LiCu2TaSeS3 (Imm2)

This crystal was modelled from LiCu2TaSe4 (P-42m; itself a constructed crystal) by replacing 75% of the Se by S in an ordered pattern, then rearranging the S and Se atoms into a pattern of space group Imm2.

Structure relaxed by HSE06 in the program VASP. Also run on that structure: TM (VASP). Relaxed separately: r2SCAN (VASP) and the machine-learned potential MACE-MPA-0.

Computing times, on virtual CPUs of a shared Intel Xeon server
Method | k-points | One run
HSE06 (VASP) | 2×2×2 | 7 min on 16 CPUs
r2SCAN (VASP) | 4×4×4 | 5.2 min on 16 CPUs
TM (VASP) | 4×4×4 | 12 min on 6 CPUs
sX-LDA (VASP) | 2×2×2 | 8.2 min on 12 CPUs
MACE-MPA-0 | n/a | under 1 s on 1 CPU
One run is the wall time to compute the 16-atom cell from scratch, at fixed geometry with those k-points, plus any analysis of its bands, orbitals and charges, which differs between methods. Semilocal runs correct the energies, forces and stresses of HSE06 (VASP) for a coarse k-mesh, and a single run's time leaves them out.

The formation energy's elemental references include the S8 molecule. TM is Tao and Mo's meta-GGA, which comes from an expansion of the density matrix. TM typically makes a semiconductor's gap 1.0 eV too narrow. The HSE06 k-mesh is coarse, which can put its gap about 0.05 eV off.

{"space_group": "Imm2 (No. 44)", "abc_angstrom": [7.858, 7.999, 12.272], "angles": [90, 90, 90], "sites": [["Li", "2b", 0.5, 0, 0.4979], ["Li", "2b", 0.5, 0, 0.0024], ["Cu", "8e", 0.2486, 0.2458, 0.246], ["S", "4d", 0, 0.2684, 0.1405], ["S", "4d", 0, 0.268, 0.6394], ["S", "4c", 0.2623, 0, 0.3547], ["Se", "4c", 0.2493, 0, 0.863], ["Ta", "2b", 0, 0.5, 0.2494], ["Ta", "2b", 0.5, 0, 0.2478]]}

Property | Method and value
Band gap (eV) | HSE06 gives 2.79, r2SCAN gives 1.98, TM gives 1.81
Formation energy (eV/atom) | HSE06 gives −0.908, r2SCAN gives −0.909, MACE-MPA-0 gives −0.782
Volume per atom (Å³) | HSE06 gives 24.10, r2SCAN gives 23.34, MACE-MPA-0 gives 24.34
Bulk modulus (GPa) | MACE-MPA-0 gives 23
Harmonic-mean electron mass (m_e) | r2SCAN gives 1.064

In HSE06 the gap is indirect; the valence edge is mainly Cu d and S p.

At 0 K, MACE-MPA-0 finds no imaginary vibration at the zone centre.